Relaxed structures from a DFT study of N on As's site at the antiphase boundary on (110) in GaAs (F-43m); after sliding sideways from the ideal structure

They can include metastable forms, forms that only their symmetry keeps from distorting, and reference structures, such as a clean host or a free molecule. Many lattices were held, and may come from another functional. Learned potentials proposed many of the starting structures, and made any amorphous part.

A periodic cell with the fault and a point defect at one site (107 As, 108 Ga and 1 N atoms), relaxed in r2SCAN:
216
Lattice="0 11.3437 0 -12.0318 0 0 0 0 36.1827" pbc="T T T"
Ga -6.009 2.994 0.992
Ga -2.01 2.994 0.992
As -12.03 4.404 0.983
As -8.02 4.404 0.983
As -4.009 4.427 0.987
Ga -10.025 8.65 0.985
Ga -6.027 8.64 1
Ga -1.992 8.64 1.001
As -12.029 10.07 0.975
As -8.021 10.07 0.975
As -4.009 10.053 0.982
Ga -10.025 2.991 1.052
Ga -12.023 0.149 2.968
Ga -8.029 0.15 2.968
Ga -4.01 0.167 2.953
As -6.02 1.574 2.998
As -2 1.574 2.998
Ga -12 5.776 3.01
Ga -8.053 5.776 3.011
Ga -4.011 5.857 2.992
As -10.026 7.235 3.006
As -6.054 7.24 3.038
As -1.967 7.24 3.038
As -10.026 1.563 3.087
Ga -6.017 3.013 5.008
Ga -2.005 3.013 5.008
As -11.975 4.334 5.017
As -8.078 4.333 5.018
As -4.011 4.427 4.97
Ga -10.028 8.711 4.978
Ga -6.047 8.742 5.011
Ga -1.976 8.741 5.011
As -4.011 10.111 4.954
As -11.988 10.176 5.02
As -8.066 10.176 5.02
Ga -10.027 2.776 5.285
As -10.028 7.175 6.934
As -6.025 7.193 6.935
As -1.999 7.192 6.936
Ga -4.012 0.049 7.04
N -10.029 1.541 6.964
As -6.1 1.481 6.954
As -1.924 1.482 6.954
Ga -8.019 5.725 7.037
Ga -4.012 5.741 7.045
Ga -0.005 5.724 7.037
Ga -11.704 0.269 7.062
Ga -8.352 0.269 7.061
As -10.028 2.578 8.707
Ga -12.012 4.158 8.86
Ga -8.046 4.159 8.86
Ga -4.013 4.234 8.924
Ga -4.012 9.906 8.931
Ga -11.945 9.983 8.898
Ga -8.112 9.983 8.898
As -6.012 2.77 9.031
As -2.015 2.77 9.031
As -10.028 8.426 9.039
As -6.07 8.511 8.992
As -1.955 8.511 8.993
Ga -10.029 1.228 10.884
Ga -6.059 6.935 10.947
Ga -1.966 6.935 10.947
Ga -6.016 1.255 10.998
Ga -2.01 1.254 10.998
As -12.012 5.462 10.975
As -8.045 5.462 10.975
As -4.013 5.557 10.993
Ga -10.029 6.895 10.996
As -8.019 11.182 11.033
As -4.013 11.182 11.028
As -0.006 11.183 11.033
As -10.029 2.68 12.915
As -6.011 2.698 12.993
As -2.016 2.698 12.993
Ga -8.028 4.1 13.006
Ga -4.013 4.134 13.003
Ga 0.001 4.1 13.007
As -10.03 8.344 12.994
As -6.029 8.339 12.981
As -1.998 8.339 12.981
Ga -8.026 9.765 13.027
Ga -4.013 9.754 13.012
Ga -0.002 9.765 13.027
Ga -10.029 1.264 14.959
Ga -6.012 1.265 15.003
Ga -2.016 1.265 15.003
As -8.027 5.51 15.015
As -4.013 5.52 15.023
As 0.001 5.51 15.015
Ga -10.029 6.932 15.012
Ga -6.023 6.93 15.005
Ga -2.004 6.93 15.004
As -8.023 11.192 15.016
As -4.014 11.176 15.015
As -0.005 11.192 15.016
As -10.029 2.67 16.994
As -6.017 2.674 17.023
As -2.01 2.674 17.023
Ga -8.026 4.092 17.017
Ga -4.013 4.096 17.023
Ga -0.002 4.092 17.017
As -6.022 8.349 17.019
As -2.005 8.349 17.019
As -10.029 8.351 17.024
Ga -8.025 9.773 17.022
Ga -4.013 9.766 17.023
Ga -0.002 9.773 17.022
Ga -10.029 1.259 19.023
Ga -6.017 1.258 19.039
Ga -2.009 1.258 19.04
As -8.024 5.508 19.023
As -4.013 5.513 19.026
As -0.001 5.508 19.023
Ga -10.029 6.93 19.038
Ga -6.02 6.93 19.035
Ga -2.005 6.93 19.035
As -8.023 11.184 19.028
As -4.013 11.181 19.028
As -0.002 11.184 19.027
As -10.028 2.673 21.048
Ga -8.023 4.093 21.028
Ga -4.012 4.095 21.03
Ga -0.001 4.093 21.028
Ga -8.023 9.765 21.031
Ga -4.012 9.763 21.031
Ga 0 9.765 21.03
As -6.017 2.675 21.057
As -2.007 2.675 21.057
As -10.028 8.345 21.057
As -6.018 8.345 21.056
As -2.005 8.345 21.056
As -8.023 5.492 23.038
As -4.011 5.494 23.039
As 0 5.491 23.038
As -8.022 11.165 23.039
As -4.011 11.164 23.039
As 0 11.165 23.038
Ga -10.028 1.235 23.059
Ga -6.016 1.234 23.063
Ga -2.006 1.234 23.063
Ga -10.028 6.906 23.063
Ga -6.017 6.905 23.062
Ga -2.004 6.906 23.062
As -10.026 2.751 25.037
As -6.015 2.751 25.037
As -2.005 2.751 25.037
As -10.026 8.423 25.037
As -6.016 8.423 25.036
As -2.004 8.424 25.037
Ga -8.021 4.209 25.142
Ga -4.01 4.21 25.142
Ga 0 4.21 25.143
Ga -8.021 9.882 25.142
Ga -4.01 9.881 25.142
Ga 0.001 9.883 25.143
Ga -8.02 0.035 27.039
Ga -4.01 0.034 27.039
Ga 0.001 0.037 27.04
Ga -12.03 5.708 27.04
Ga -8.02 5.706 27.04
Ga -4.01 5.708 27.039
As -10.025 1.494 27.147
As -6.015 1.493 27.144
As -2.005 1.493 27.145
As -10.025 7.165 27.144
As -6.016 7.165 27.144
As -2.004 7.165 27.145
Ga -10.025 3.011 29.126
Ga -6.014 3.011 29.119
Ga -2.005 3.012 29.119
As -12.03 4.424 29.143
As -8.02 4.424 29.143
As -4.009 4.426 29.142
Ga -10.024 8.683 29.118
Ga -6.016 8.682 29.12
Ga -2.003 8.683 29.12
As -12.029 10.096 29.142
As -8.02 10.097 29.143
As -4.009 10.094 29.142
Ga -4.009 0.151 31.15
As -10.025 1.573 31.137
As -6.013 1.571 31.123
As -2.004 1.571 31.122
As -10.024 7.243 31.124
As -6.016 7.243 31.126
As -2.001 7.243 31.126
Ga -12.029 0.153 31.151
Ga -8.02 0.153 31.151
Ga -12.029 5.821 31.154
Ga -8.02 5.821 31.154
Ga -4.009 5.825 31.152
Ga -6.011 2.983 33.144
Ga -2.006 2.983 33.144
Ga -10.025 8.663 33.14
Ga -6.017 8.66 33.145
Ga -2.001 8.66 33.145
Ga -10.025 2.983 33.168
As -12.03 4.401 33.157
As -8.019 4.401 33.158
As -4.008 4.405 33.153
As -12.029 10.083 33.155
As -8.02 10.083 33.155
As -4.009 10.076 33.152
Ga -4.009 0.137 35.163
Ga -12.03 0.153 35.163
Ga -8.02 0.153 35.163
As -10.025 1.574 35.199
As -6.009 1.569 35.162
As -2.009 1.569 35.162
Ga -12.028 5.819 35.159
Ga -8.022 5.82 35.159
Ga -4.009 5.823 35.156
As -10.025 7.24 35.151
As -6.017 7.239 35.158
As -2.001 7.239 35.158

A periodic cell with the fault and a point defect at one site (107 As, 108 Ga and 1 N atoms), relaxed in r2SCAN:
216
Lattice="0 11.3437 0 -12.0318 0 0 0 0 36.1827" pbc="T T T"
Ga -10.04 2.993 0.983
Ga -6.017 3.003 0.974
Ga -1.995 2.993 0.983
As -8.027 4.412 0.975
As -4.008 4.412 0.974
Ga -10.059 8.62 1.022
Ga -1.975 8.62 1.022
Ga -6.017 8.704 1.007
As -8.062 10.086 1.017
As -3.972 10.086 1.017
As -0.001 10.075 0.978
As -0.002 4.411 1.078
Ga -8.056 0.214 2.998
Ga -3.98 0.214 2.998
Ga -0.002 0.169 2.958
As -6.018 1.588 2.989
As -10.083 1.651 3.04
As -1.953 1.651 3.04
Ga -8.022 5.838 2.975
Ga -4.014 5.838 2.975
As -10.081 7.166 3.046
As -1.955 7.166 3.046
As -6.018 7.257 2.992
Ga -0.002 5.613 3.271
N -0.003 4.416 4.93
Ga -6.019 3.021 4.984
Ga -10.335 3.241 4.965
Ga -1.704 3.241 4.965
As -8.099 4.419 4.951
As -3.939 4.419 4.951
Ga -10.032 8.686 4.975
Ga -6.018 8.714 4.975
Ga -2.004 8.686 4.975
As -8.036 10.111 4.957
As -4 10.111 4.957
As -0.002 10.105 4.956
Ga -0.003 5.471 6.717
As -6.018 1.505 6.943
As -10.087 1.598 6.884
As -1.949 1.597 6.884
As -10.065 7.101 6.869
As -1.972 7.102 6.869
As -6.018 7.183 6.924
Ga -8.073 0.108 7.01
Ga -3.963 0.109 7.01
Ga -0.002 0.072 7.042
Ga -8.022 5.725 7.023
Ga -4.015 5.725 7.023
Ga -0.002 4.189 8.822
Ga -8.023 4.228 8.92
Ga -4.012 4.228 8.92
Ga -8.071 9.9 8.885
Ga -3.965 9.9 8.884
Ga -0.002 9.879 8.905
As -10.027 2.764 9.033
As -6.018 2.77 9.039
As -2.008 2.764 9.033
As -10.057 8.386 8.976
As -1.979 8.386 8.977
As -6.018 8.483 8.996
As -0.001 5.5 10.933
Ga -10.03 1.23 10.993
Ga -6.017 1.222 10.983
Ga -2.004 1.23 10.992
As -8.014 5.516 11.014
As -4.02 5.517 11.014
Ga -10.031 6.911 10.977
Ga -6.017 6.948 10.977
Ga -2.003 6.911 10.977
As -8.032 11.155 11.007
As -4.002 11.155 11.007
As -0.001 11.157 11.013
As -10.025 2.682 12.984
As -6.016 2.668 12.987
As -2.007 2.682 12.984
Ga -8.015 4.1 13.013
Ga -4.018 4.1 13.013
Ga -0.001 4.101 12.964
As -10.03 8.344 12.988
As -2.002 8.344 12.988
As -6.016 8.354 13
Ga -8.026 9.764 13.02
Ga -4.006 9.764 13.02
Ga 0 9.765 13.023
Ga -10.027 1.265 15.007
Ga -6.016 1.257 15.01
Ga -2.004 1.266 15.006
As -8.02 5.508 15.022
As -4.012 5.508 15.022
As 0 5.505 14.989
Ga -10.027 6.925 15.003
Ga -6.016 6.928 15.012
Ga -2.004 6.925 15.003
As -8.025 11.185 15.02
As -4.007 11.185 15.02
As 0 11.187 15.022
As -10.026 2.675 17.026
As -6.015 2.672 17.027
As -2.005 2.675 17.025
Ga -8.02 4.094 17.027
Ga -4.011 4.094 17.027
Ga 0 4.095 17.008
As -10.027 8.343 17.021
As -6.015 8.348 17.026
As -2.003 8.343 17.021
Ga -8.023 9.766 17.024
Ga -4.007 9.766 17.024
Ga 0.001 9.767 17.024
Ga -10.027 1.258 19.042
Ga -6.015 1.256 19.043
Ga -2.003 1.258 19.042
As -8.02 5.511 19.032
As -4.01 5.511 19.031
As 0.001 5.509 19.02
Ga -10.026 6.929 19.04
Ga -6.015 6.932 19.043
Ga -2.004 6.929 19.04
As -8.022 11.181 19.031
As -4.008 11.181 19.031
As 0.001 11.18 19.031
Ga -8.02 4.094 21.035
Ga -4.01 4.094 21.035
Ga 0.001 4.095 21.03
Ga -8.021 9.765 21.035
Ga -4.008 9.765 21.036
Ga 0.001 9.765 21.036
As -10.026 2.675 21.061
As -6.015 2.673 21.062
As -2.004 2.675 21.061
As -10.026 8.344 21.061
As -6.015 8.347 21.063
As -2.004 8.344 21.061
As -8.02 5.493 23.044
As -4.01 5.493 23.045
As 0.001 5.492 23.044
As -8.022 11.165 23.045
As -4.009 11.165 23.045
As 0.001 11.165 23.044
Ga -10.027 1.236 23.068
Ga -6.015 1.234 23.068
Ga -2.004 1.236 23.068
Ga -10.027 6.906 23.068
Ga -6.015 6.907 23.068
Ga -2.004 6.906 23.068
As -10.026 2.753 25.043
As -6.015 2.752 25.043
As -2.005 2.753 25.043
As -10.027 8.424 25.044
As -6.015 8.426 25.042
As -2.004 8.423 25.044
Ga -8.02 4.211 25.148
Ga -4.011 4.211 25.148
Ga -8.022 9.883 25.148
Ga -4.009 9.883 25.149
Ga 0 9.883 25.148
Ga 0 4.211 25.152
Ga -8.022 0.036 27.047
Ga -4.009 0.036 27.047
Ga 0 0.038 27.045
Ga -8.02 5.709 27.045
Ga -4.012 5.709 27.045
Ga 0 5.708 27.055
As -10.027 1.496 27.151
As -6.016 1.493 27.151
As -2.005 1.496 27.151
As -10.026 7.166 27.152
As -6.016 7.169 27.151
As -2.006 7.166 27.153
Ga -10.027 3.015 29.125
Ga -6.016 3.011 29.125
Ga -2.005 3.015 29.126
As -8.02 4.425 29.147
As -4.012 4.426 29.148
Ga -10.027 8.683 29.128
Ga -6.016 8.686 29.126
Ga -2.004 8.683 29.128
As 0 10.098 29.148
As 0 4.428 29.164
As -8.023 10.098 29.151
As -4.008 10.098 29.152
As -10.028 1.579 31.132
As -6.016 1.571 31.13
As -2.005 1.579 31.132
As -10.026 7.24 31.134
As -6.016 7.245 31.129
As -2.006 7.24 31.135
Ga -8.024 0.155 31.16
Ga -4.008 0.155 31.16
Ga 0 0.158 31.153
Ga -8.019 5.822 31.158
Ga -4.013 5.822 31.158
Ga 0 5.822 31.185
Ga -10.029 8.66 33.15
Ga -6.016 8.663 33.146
Ga -2.003 8.66 33.15
Ga -10.027 2.995 33.153
Ga -6.016 2.977 33.154
Ga -2.005 2.995 33.153
As -8.016 4.408 33.164
As -4.017 4.408 33.164
As 0 4.414 33.207
As -8.025 10.078 33.162
As -4.008 10.078 33.162
As -0.001 10.079 33.152
Ga -8.035 0.138 35.174
Ga -3.998 0.138 35.174
Ga -0.001 0.147 35.155
As -10.03 1.57 35.16
As -6.017 1.551 35.169
As -2.004 1.57 35.16
Ga -8.015 5.833 35.165
Ga -4.019 5.833 35.165
Ga -0.001 5.832 35.232
As -10.026 7.243 35.169
As -2.007 7.244 35.169
As -6.017 7.27 35.174

A periodic cell with the fault and a point defect at one site (107 As, 108 Ga and 1 N atoms), relaxed in r2SCAN:
216
Lattice="0 11.3437 0 -12.0318 0 0 0 0 36.1827" pbc="T T T"
Ga -6.018 3.005 0.986
Ga -2.007 3.005 0.986
As -11.981 4.335 1.015
As -8.076 4.334 1.016
As -4.012 4.423 0.967
Ga -10.029 8.685 0.974
Ga -6.055 8.726 1.014
Ga -1.97 8.725 1.014
As -4.013 10.094 0.961
As -11.979 10.17 1.017
As -8.079 10.17 1.017
Ga -10.028 2.783 1.269
Ga -4.013 0.17 2.945
Ga -11.73 0.392 2.949
Ga -8.329 0.393 2.949
N -10.03 1.587 2.96
As -6.091 1.573 2.975
As -1.936 1.574 2.976
Ga -12.029 5.82 2.953
Ga -8.027 5.821 2.954
Ga -4.013 5.855 2.952
As -10.029 7.25 2.978
As -6.034 7.257 2.982
As -1.992 7.257 2.982
Ga -10.028 2.787 4.65
As -11.974 4.34 4.89
As -8.082 4.34 4.89
As -4.012 4.437 4.94
Ga -6.053 8.757 4.927
Ga -1.972 8.756 4.926
As -4.012 10.12 4.942
As -11.975 10.192 4.887
As -8.082 10.191 4.886
Ga -6.018 3.026 4.95
Ga -2.006 3.026 4.951
Ga -10.029 8.709 4.964
As -10.028 1.46 6.84
As -6.021 1.502 6.923
As -2.002 1.502 6.924
As -10.027 7.166 6.911
As -6.052 7.185 6.875
As -1.97 7.184 6.875
Ga -12.03 0.032 7.033
Ga -8.026 0.032 7.032
Ga -4.012 0.055 7.041
Ga -12.003 5.673 6.991
Ga -8.05 5.673 6.99
Ga -4.011 5.76 7.006
As -10.027 2.754 8.948
Ga -8.019 4.21 8.907
Ga -4.011 4.245 8.907
Ga -0.004 4.209 8.907
Ga -8.018 9.873 8.919
Ga -4.011 9.865 8.907
Ga -0.004 9.872 8.92
As -6.008 2.767 9.02
As -2.015 2.767 9.021
As -10.027 8.418 9.022
As -6.025 8.407 9.009
As -1.997 8.407 9.009
Ga -10.027 1.238 10.949
Ga -6.009 1.237 10.987
Ga -2.012 1.237 10.988
As -12.028 5.487 11.012
As -8.025 5.487 11.012
As -4.011 5.495 11.024
Ga -10.027 6.904 10.994
Ga -6.02 6.899 10.99
Ga -2.002 6.9 10.989
As -8.02 11.171 11.009
As -4.011 11.155 11.01
As -0.002 11.17 11.009
As -10.026 2.667 12.973
As -6.014 2.669 12.998
As -2.006 2.669 12.998
Ga -12.03 4.087 13.019
Ga -8.022 4.086 13.019
Ga -4.01 4.088 13.027
As -10.026 8.347 12.995
As -6.019 8.345 12.992
As -2.001 8.345 12.992
Ga -12.03 9.769 13.02
Ga -8.022 9.769 13.02
Ga -4.01 9.761 13.022
Ga -10.025 1.255 15.002
Ga -6.014 1.253 15.016
Ga -2.006 1.253 15.016
As -12.03 5.506 15.022
As -8.021 5.505 15.022
As -4.01 5.509 15.026
Ga -10.025 6.927 15.013
Ga -6.017 6.927 15.011
Ga -2.003 6.927 15.011
As -8.021 11.179 15.026
As -4.01 11.176 15.027
As 0.001 11.18 15.026
As -10.026 2.67 17.023
As -6.014 2.671 17.031
As -2.005 2.672 17.031
Ga -12.03 4.092 17.029
Ga -8.021 4.091 17.03
Ga -4.01 4.093 17.032
As -10.026 8.342 17.031
As -6.016 8.342 17.03
As -2.003 8.342 17.03
Ga -12.03 9.763 17.031
Ga -8.021 9.763 17.031
Ga -4.01 9.761 17.032
Ga -10.025 1.256 19.044
Ga -6.014 1.256 19.048
Ga -2.005 1.256 19.048
As -12.03 5.507 19.036
As -8.02 5.507 19.036
As -4.01 5.509 19.037
Ga -10.025 6.927 19.048
Ga -6.016 6.928 19.048
Ga -2.003 6.927 19.048
As -8.02 11.18 19.036
As -4.01 11.179 19.036
As 0.001 11.18 19.035
Ga -12.03 4.092 21.041
Ga -8.02 4.092 21.041
Ga -4.01 4.093 21.041
Ga -12.03 9.766 21.041
Ga -8.021 9.765 21.041
Ga -4.01 9.764 21.041
As -10.025 2.672 21.067
As -6.014 2.673 21.068
As -2.005 2.673 21.067
As -10.025 8.345 21.067
As -6.016 8.345 21.068
As -2.003 8.345 21.067
As -12.03 5.492 23.05
As -4.009 5.495 23.049
As -8.021 11.166 23.05
As -4.01 11.165 23.05
As 0.001 11.166 23.05
Ga -10.026 1.236 23.077
Ga -6.015 1.235 23.074
Ga -2.005 1.235 23.074
As -8.021 5.493 23.05
Ga -10.026 6.907 23.073
Ga -6.016 6.906 23.074
Ga -2.003 6.907 23.074
As -6.015 2.755 25.047
As -2.005 2.755 25.047
As -10.026 8.425 25.047
As -6.017 8.425 25.049
As -2.004 8.425 25.049
As -10.026 2.753 25.056
Ga -8.021 4.212 25.155
Ga -4.01 4.214 25.153
Ga 0.001 4.212 25.155
Ga -12.031 9.884 25.153
Ga -8.021 9.884 25.153
Ga -4.01 9.882 25.153
Ga -8.022 0.04 27.05
Ga -4.011 0.038 27.049
Ga 0 0.041 27.049
Ga -8.022 5.709 27.053
Ga -4.011 5.712 27.051
Ga 0.001 5.71 27.053
As -10.026 1.496 27.168
As -6.015 1.496 27.154
As -2.006 1.497 27.154
As -10.026 7.17 27.156
As -6.018 7.169 27.159
As -2.004 7.169 27.159
Ga -6.014 3.012 29.13
Ga -2.009 3.013 29.13
Ga -10.027 8.693 29.127
Ga -6.019 8.689 29.133
Ga -2.003 8.69 29.132
Ga -10.027 3.011 29.154
As -8.021 4.424 29.156
As -4.011 4.429 29.152
As -0.001 4.424 29.155
As -8.022 10.106 29.155
As -4.012 10.099 29.152
As 0 10.107 29.154
As -6.011 1.577 31.138
As -2.012 1.578 31.138
As -10.027 7.247 31.126
As -6.02 7.246 31.136
As -2.003 7.247 31.135
Ga -4.011 0.146 31.166
Ga -8.022 0.162 31.165
Ga -0.001 0.163 31.165
As -10.027 1.582 31.177
Ga -12.03 5.828 31.16
Ga -8.024 5.827 31.161
Ga -4.011 5.832 31.159
Ga -10.028 8.66 33.144
Ga -10.028 3.001 33.215
Ga -6.009 3.002 33.153
Ga -2.014 3.002 33.153
As -8.022 4.412 33.167
As -4.012 4.44 33.174
As -0.003 4.412 33.166
Ga -6.03 8.65 33.164
Ga -1.994 8.651 33.163
As -8.024 10.08 33.158
As -4.012 10.062 33.166
As 0.001 10.081 33.158
Ga -4.012 0.168 35.144
Ga -12.023 0.159 35.153
Ga -8.033 0.159 35.152
As -6.021 1.58 35.156
As -2.004 1.58 35.156
Ga -12.002 5.788 35.191
Ga -8.056 5.788 35.192
Ga -4.013 5.873 35.181
As -10.029 7.245 35.163
As -6.059 7.255 35.202
As -1.967 7.255 35.201
As -10.028 1.577 35.252

A periodic cell with the fault and a point defect at one site (107 As, 108 Ga and 1 N atoms), relaxed in r2SCAN:
216
Lattice="0 11.3437 0 -12.0318 0 0 0 0 36.1827" pbc="T T T"
As 0 10.089 0.95
Ga -6.016 3.004 0.963
Ga -10.328 3.226 0.959
Ga -1.704 3.227 0.959
As -8.093 4.411 0.951
As -3.939 4.412 0.951
N 0.001 4.42 0.952
Ga -10.029 8.662 0.964
Ga -6.016 8.693 0.964
Ga -2.003 8.662 0.964
As -8.035 10.097 0.951
As -3.997 10.098 0.951
Ga -0.001 5.609 2.638
Ga -8.059 0.222 2.901
Ga -3.973 0.222 2.901
Ga 0 0.178 2.937
As -10.083 1.664 2.911
As -1.949 1.664 2.91
Ga -8.023 5.843 2.926
Ga -4.01 5.844 2.926
As -10.082 7.17 2.911
As -1.951 7.17 2.911
As -6.016 1.59 2.968
As -6.016 7.261 2.964
As 0 4.424 4.83
As -8.026 4.432 4.931
As -4.006 4.432 4.931
Ga -10.06 8.648 4.918
Ga -1.973 8.648 4.918
Ga -6.016 8.74 4.93
As -8.065 10.111 4.886
As -3.967 10.111 4.886
As 0 10.098 4.925
Ga -10.036 3.017 4.959
Ga -6.016 3.031 4.965
Ga -1.996 3.017 4.959
As -10.027 1.492 6.921
As -6.016 1.479 6.909
As -2.005 1.492 6.921
As -10.024 7.164 6.911
As -6.016 7.201 6.904
As -2.008 7.164 6.911
Ga -8.032 0.023 7.01
Ga -4 0.023 7.01
Ga 0 0.033 7.031
Ga -8.009 5.721 7.022
Ga -4.023 5.721 7.022
Ga 0 5.71 6.952
Ga -8.012 4.213 8.914
Ga -4.02 4.213 8.914
Ga 0 4.208 8.87
Ga -8.022 9.88 8.915
Ga -4.01 9.88 8.915
Ga 0 9.879 8.923
As -6.016 2.739 9.017
As -10.024 2.758 9.018
As -2.008 2.758 9.018
As -10.028 8.421 9.02
As -6.016 8.427 9.028
As -2.004 8.421 9.019
Ga -10.027 1.238 10.994
Ga -6.016 1.23 10.996
Ga -2.005 1.238 10.994
As -8.019 5.489 11.021
As -4.012 5.489 11.021
As 0 5.487 10.988
Ga -10.027 6.9 10.99
Ga -6.016 6.903 10.998
Ga -2.005 6.9 10.99
As -8.024 11.164 11.017
As -4.008 11.164 11.017
As 0 11.167 11.021
As -10.027 2.672 13.001
As -6.016 2.669 13.001
As -2.005 2.672 13.001
Ga -8.02 4.089 13.029
Ga -4.011 4.089 13.029
Ga 0 4.092 13.01
As -10.028 8.34 12.997
As -6.016 8.344 13.001
As -2.004 8.34 12.997
Ga -8.024 9.761 13.024
Ga -4.008 9.761 13.024
Ga 0 9.762 13.027
Ga -10.027 1.253 15.02
Ga -6.016 1.251 15.019
Ga -2.004 1.253 15.02
As -8.02 5.506 15.032
As -4.011 5.506 15.032
As 0 5.505 15.021
Ga -10.026 6.924 15.018
Ga -6.016 6.926 15.02
Ga -2.005 6.924 15.017
As -8.022 11.177 15.03
As -4.009 11.177 15.03
As 0 11.177 15.031
As -10.026 2.67 17.036
As -6.016 2.668 17.036
As -2.005 2.67 17.036
Ga -8.02 4.09 17.037
Ga -4.011 4.09 17.037
Ga 0 4.091 17.031
As -10.027 8.34 17.035
As -6.015 8.342 17.037
As -2.004 8.34 17.035
Ga -8.022 9.762 17.036
Ga -4.009 9.762 17.036
Ga 0 9.761 17.036
As -8.02 5.507 19.042
As -4.01 5.507 19.042
As 0 5.505 19.041
As -8.022 11.179 19.042
As -4.009 11.179 19.042
As 0.001 11.178 19.041
Ga -10.027 1.255 19.054
Ga -6.015 1.254 19.054
Ga -2.004 1.255 19.054
Ga -10.026 6.926 19.054
Ga -6.015 6.927 19.054
Ga -2.004 6.926 19.054
Ga -8.02 4.092 21.047
Ga -4.011 4.092 21.047
Ga -8.022 9.764 21.047
Ga -4.009 9.764 21.047
Ga 0.001 9.763 21.046
As -10.026 2.673 21.073
As -6.015 2.671 21.073
As -2.005 2.673 21.073
Ga 0 4.093 21.051
As -10.026 8.343 21.073
As -6.015 8.345 21.073
As -2.004 8.343 21.073
Ga -10.027 1.234 23.079
Ga -6.016 1.232 23.079
Ga -2.004 1.234 23.079
As -8.02 5.494 23.054
As -4.011 5.494 23.054
As 0 5.492 23.066
Ga -10.027 6.906 23.081
Ga -6.016 6.908 23.08
Ga -2.004 6.906 23.081
As -8.022 11.164 23.056
As -4.009 11.164 23.056
As 0 11.164 23.054
As -10.026 2.755 25.053
As -6.016 2.752 25.052
As -2.005 2.755 25.052
As -10.027 8.423 25.057
As -6.016 8.428 25.054
As -2.004 8.423 25.057
Ga -8.02 4.211 25.157
Ga -4.011 4.212 25.157
Ga 0 4.211 25.174
Ga -8.023 9.884 25.161
Ga -4.008 9.884 25.161
Ga 0 9.884 25.159
Ga -8.024 0.041 27.058
Ga -4.007 0.041 27.058
Ga 0 0.045 27.052
Ga -8.018 5.707 27.055
Ga -4.014 5.707 27.055
Ga 0 5.705 27.085
As -10.027 1.503 27.162
As -6.016 1.495 27.16
As -2.005 1.503 27.162
As -10.025 7.163 27.165
As -6.016 7.169 27.16
As -2.006 7.163 27.165
Ga -10.026 3.023 29.138
Ga -6.016 3.005 29.138
Ga -2.006 3.023 29.138
Ga -10.029 8.686 29.134
Ga -6.016 8.69 29.132
Ga -2.003 8.686 29.134
As 0 10.099 29.149
As -8.015 4.431 29.161
As -4.017 4.431 29.161
As 0 4.435 29.204
As -8.024 10.098 29.158
As -4.008 10.098 29.158
As -10.029 1.574 31.132
As -6.016 1.555 31.141
As -2.004 1.574 31.132
As -10.026 7.248 31.143
As -2.006 7.249 31.143
Ga -8.034 0.143 31.174
Ga -3.998 0.143 31.174
Ga 0 0.153 31.155
Ga -8.014 5.84 31.166
Ga -4.019 5.84 31.166
Ga 0 5.838 31.232
As -6.016 7.277 31.15
Ga -10.038 2.999 33.139
Ga -6.016 3.008 33.131
Ga -1.995 2.999 33.14
As -8.025 4.418 33.156
As -4.007 4.418 33.156
Ga -10.059 8.626 33.182
Ga -1.974 8.626 33.181
Ga -6.016 8.712 33.17
As -8.063 10.093 33.199
As -3.97 10.093 33.2
As 0 10.082 33.161
As 0 4.415 33.258
Ga 0 0.178 35.143
As -6.016 1.592 35.142
Ga -8.057 0.22 35.181
Ga -3.975 0.221 35.181
As -10.082 1.664 35.195
As -1.95 1.664 35.196
Ga -8.021 5.842 35.158
Ga -4.011 5.842 35.158
As -10.081 7.171 35.201
As -1.952 7.172 35.201
As -6.016 7.261 35.15
Ga -0.001 5.614 35.451
